Relaxed structures: MgS0.1875Se0.8125/InAs0.625P0.375 on Zn0.125Mg0.875Se(110)

Each layer is strained to the substrate's lattice, and an alloy is one quasirandom cell.

Bulk MgS0.1875Se0.8125, strained in its (110) plane (16 Mg, 3 S and 13 Se atoms), relaxed in r2SCAN+rVV10:
32
Lattice="8.341 0 0 0 11.796 0 0 0 8.2868" pbc="T T T"
Mg 4.108 5.816 1.044
Mg 4.169 11.773 1.047
Mg 0.001 0.049 1.096
S 2.06 4.427 1.059
Se 6.278 4.432 1.06
Mg 0.058 5.89 1.097
Se 2.061 10.32 1.057
Se 6.279 10.322 1.057
Mg 2.023 2.948 3.046
S 0.015 1.499 3.094
Se 4.157 1.505 3.096
Mg 6.319 2.892 3.104
S 0.006 7.356 3.095
Se 4.162 7.361 3.091
Mg 2.021 8.788 3.11
Mg 6.316 8.779 3.105
Mg 0.009 0.078 5.118
Mg 0.001 5.942 5.117
Mg 4.168 0.011 5.174
Se 2.062 4.42 5.155
Se 6.278 4.422 5.158
Mg 4.169 5.873 5.168
Se 2.065 10.333 5.158
Se 6.281 10.335 5.157
Mg 2.078 8.849 7.247
Se 0.018 1.496 7.263
Se 4.154 1.5 7.267
Mg 2.077 3.022 7.313
Mg 6.264 2.957 7.258
Se 0.006 7.35 7.263
Se 4.164 7.351 7.264
Mg 6.263 8.845 7.252

Bulk InAs0.625P0.375, strained in its (110) plane (InAs0.625P0.375), relaxed in r2SCAN+rVV10:
{"group": "Pm", "cell": {"a": 8.341, "b": 8.62, "c": 11.796, "beta": 90.0}, "sites": [["As", "1a", 0.7477, 0, 0.6241], ["As", "1b", 0.2524, 0.5, 0.625], ["As", "1b", 0.7474, 0.5, 0.6243], ["As", "1b", 0.7488, 0.5, 0.1287], ["As", "2c", 0.0016, 0.2483, 0.374], ["As", "2c", 0.0021, 0.2482, 0.8787], ["As", "2c", 0.4981, 0.2483, 0.8786], ["In", "1a", 0.0003, 0, 0.0067], ["In", "1a", 0.0056, 0, 0.5004], ["In", "1a", 0.4945, 0, 0.4939], ["In", "1a", 0.4997, 0, 0.005], ["In", "1b", 0.0002, 0.5, 0.4965], ["In", "1b", 0.006, 0.5, 0.0027], ["In", "1b", 0.4945, 0.5, 0.001], ["In", "1b", 0.4994, 0.5, 0.4901], ["In", "2c", 0.2507, 0.2441, 0.7454], ["In", "2c", 0.2551, 0.2498, 0.2456], ["In", "2c", 0.7446, 0.2443, 0.2495], ["In", "2c", 0.7495, 0.2498, 0.7495], ["P", "1a", 0.2515, 0, 0.1287], ["P", "1a", 0.2525, 0, 0.624], ["P", "1a", 0.7485, 0, 0.1283], ["P", "1b", 0.2517, 0.5, 0.129], ["P", "2c", 0.498, 0.2484, 0.3746]]}

A superlattice of the two layers (20 As, 32 In, 32 Mg, 12 P, 6 S and 26 Se atoms), relaxed in r2SCAN:
128
Lattice="8.341 0 0 0 11.796 0 0 0 33.8143" pbc="T T T"
Mg 4.098 5.832 0.967
S 2.075 4.396 1.076
Se 6.263 4.419 1.056
Mg 0.07 5.844 1.137
Se 2.065 10.265 1.06
Se 6.275 10.262 1.079
Mg 4.173 11.717 1.099
Mg 8.337 11.793 1.138
Mg 2.027 2.882 3.036
S 0.014 1.445 3.123
Se 4.158 1.448 3.134
Mg 6.316 2.826 3.079
S 0.011 7.289 3.133
Se 4.158 7.292 3.078
Mg 2.022 8.704 3.1
Mg 6.318 8.679 3.101
Mg 0.006 -0.001 5.12
Se 2.063 4.355 5.143
Se 6.278 4.361 5.132
Mg 0.004 5.871 5.133
Se 2.062 10.262 5.134
Se 6.28 10.256 5.138
Mg 4.166 5.808 5.151
Mg 4.167 11.721 5.18
Mg 6.263 2.898 7.231
Se 4.162 7.286 7.248
Mg 2.078 8.787 7.225
Mg 6.262 8.774 7.237
Se 0.012 1.43 7.25
Se 4.156 1.434 7.255
Mg 2.074 2.95 7.289
Se 0.008 7.29 7.26
S 2.063 4.364 9.308
Se 6.276 4.37 9.318
Mg 4.106 5.755 9.318
Se 2.063 10.256 9.316
Se 6.276 10.252 9.325
Mg 4.171 11.708 9.316
Mg 0.063 5.818 9.362
Mg 8.339 11.775 9.362
S 0.013 1.435 11.348
Mg 2.021 2.881 11.277
S 0.011 7.282 11.348
Se 4.155 1.441 11.359
Mg 6.318 2.825 11.355
Se 4.161 7.285 11.372
Mg 2.022 8.707 11.355
Mg 6.32 8.688 11.356
Mg 0.001 11.781 13.344
Se 2.059 4.359 13.372
Se 6.28 4.357 13.406
Mg 8.338 5.873 13.363
Se 2.057 10.259 13.386
Se 6.284 10.253 13.393
Mg 4.171 11.691 13.395
Mg 4.171 5.799 13.454
Se 4.178 1.421 15.466
Se 8.333 1.42 15.485
Mg 2.083 2.908 15.485
Mg 6.257 2.921 15.519
Se 4.187 7.356 15.515
Se 8.325 7.356 15.462
Mg 2.081 8.815 15.5
Mg 6.261 8.876 15.564
As 2.106 4.426 17.568
As 6.236 4.42 17.613
As 2.093 10.283 17.606
P 6.246 10.306 17.628
In 0 5.909 17.733
In 4.205 11.773 17.729
In 4.172 5.962 17.826
In 8.304 11.752 17.753
As 4.185 1.527 19.822
As 8.325 1.524 19.839
In 2.086 3.059 19.788
As 8.329 7.471 19.819
In 6.217 9.001 19.813
In 6.253 3.105 19.866
P 4.187 7.476 19.867
In 2.127 8.959 19.858
In 4.172 0.03 21.966
In 8.34 0.007 21.977
As 2.105 4.512 21.969
P 6.235 4.518 21.983
In 8.297 5.978 21.967
In 4.214 6.053 21.996
P 2.098 10.365 21.98
P 6.244 10.361 21.98
As 4.186 1.515 24.116
As 8.326 1.516 24.12
In 2.09 3.042 24.132
In 6.251 3.086 24.085
P 4.188 7.463 24.129
As 8.329 7.459 24.119
In 2.129 8.935 24.086
In 6.218 8.981 24.132
In 4.216 0.071 26.291
In 8.293 0.055 26.294
As 2.108 4.507 26.302
As 6.237 4.505 26.293
In 0 6.021 26.3
In 4.175 6.095 26.292
As 2.094 10.362 26.288
P 6.245 10.361 26.285
P 4.19 7.47 28.449
In 6.217 8.996 28.445
As 4.191 1.498 28.477
As 8.321 1.499 28.478
In 2.091 3.019 28.459
In 6.251 3.08 28.495
As 8.326 7.466 28.476
In 2.129 8.943 28.493
As 2.106 4.521 30.603
P 6.234 4.525 30.589
In 8.298 5.988 30.634
In 4.212 6.067 30.586
P 2.1 10.377 30.602
P 6.243 10.371 30.605
In 0.001 0.025 30.653
In 4.171 0.057 30.662
In 6.255 2.984 32.598
In 2.113 8.819 32.594
In 6.229 8.817 32.618
In 2.084 2.971 32.697
As 8.331 1.461 32.838
P 4.169 7.367 32.769
As 4.179 1.463 32.857
As 0.003 7.343 32.856
